Computed properties of LuIrF6 (R-3)

This crystal was derived from InRhF6 (R-3; itself a constructed crystal) by replacing In by Lu, then replacing Rh by Ir.

We optimised the atoms and lattice with plane-wave PBEsol in our DFT code, keeping the symmetry. For comparison we relaxed it with the hybrid HSE06 (our DFT code), the hybrid B3LYP+SOC (our DFT code) and the machine-learned potential PET-OMat-S.

Computing times, on virtual CPUs of a shared AMD EPYC server
Method | k-points | One run
PBEsol (our DFT code) | 8×8×8 | 40 s on 1 CPU
r2SCAN (our DFT code) | 8×8×8 | 36 s on 1 CPU
TM (VASP) | 8×8×8 | not given
HSE06 (our DFT code) | 8×8×8 | 42 s on 8 CPUs
B3LYP+SOC (our DFT code) | 3×3×3 | 2.2 min on 2 CPUs
HSE06 (VASP) | 4×4×4 | not given
PET-OMat-S | n/a | under 1 s on 1 CPU
One run is the wall time to compute the 8-atom cell from scratch, at fixed geometry with those k-points, plus any analysis of its bands, orbitals and charges, which differs between methods. Semilocal runs correct the energies, forces and stresses of B3LYP+SOC (our DFT code) for a coarse k-mesh, and a single run's time leaves them out.

B3LYP is a global hybrid with parameters that were fitted to molecules.

{"space_group": "R-3 (No. 148, hexagonal axes)", "abc_angstrom": [5.504, 5.504, 14.287], "angles": [90, 90, 120], "sites": [["F", "18f", 0.0128, 0.4061, 0.2479], ["Ir", "3b", 0, 0, 0.5], ["Lu", "3a", 0, 0, 0]]}

Lu has 6 F at 2.13 Å; Ir has 6 F at 2.00 Å.

At 0 K, PBEsol finds no imaginary vibration at the zone centre.

Property | Method and value
Band gap (eV) | PBEsol gives 2.22, HSE06 gives 4.57, B3LYP+SOC gives 4.29
Formation energy (eV/atom) | PBEsol gives −2.600, HSE06 gives −2.871
Volume per atom (Å³) | PBEsol gives 15.62, HSE06 gives 16.48, B3LYP+SOC gives 17.68, PET-OMat-S gives 16.25
Bulk modulus (GPa) | PBEsol gives 10, PET-OMat-S gives 19
Shear modulus (GPa) | PBEsol gives 17, PET-OMat-S gives 17
Debye temperature from elasticity (K) | PBEsol gives 208, PET-OMat-S gives 216

In PBEsol the gap is nearly direct; the valence edge is mainly Ir d and F p; the conduction edge is mainly Ir d. The Bethe-Salpeter method HSE06+BSE in the program VASP has no result, as its attraction between an electron and a hole came out nearly as large as the gap, or larger.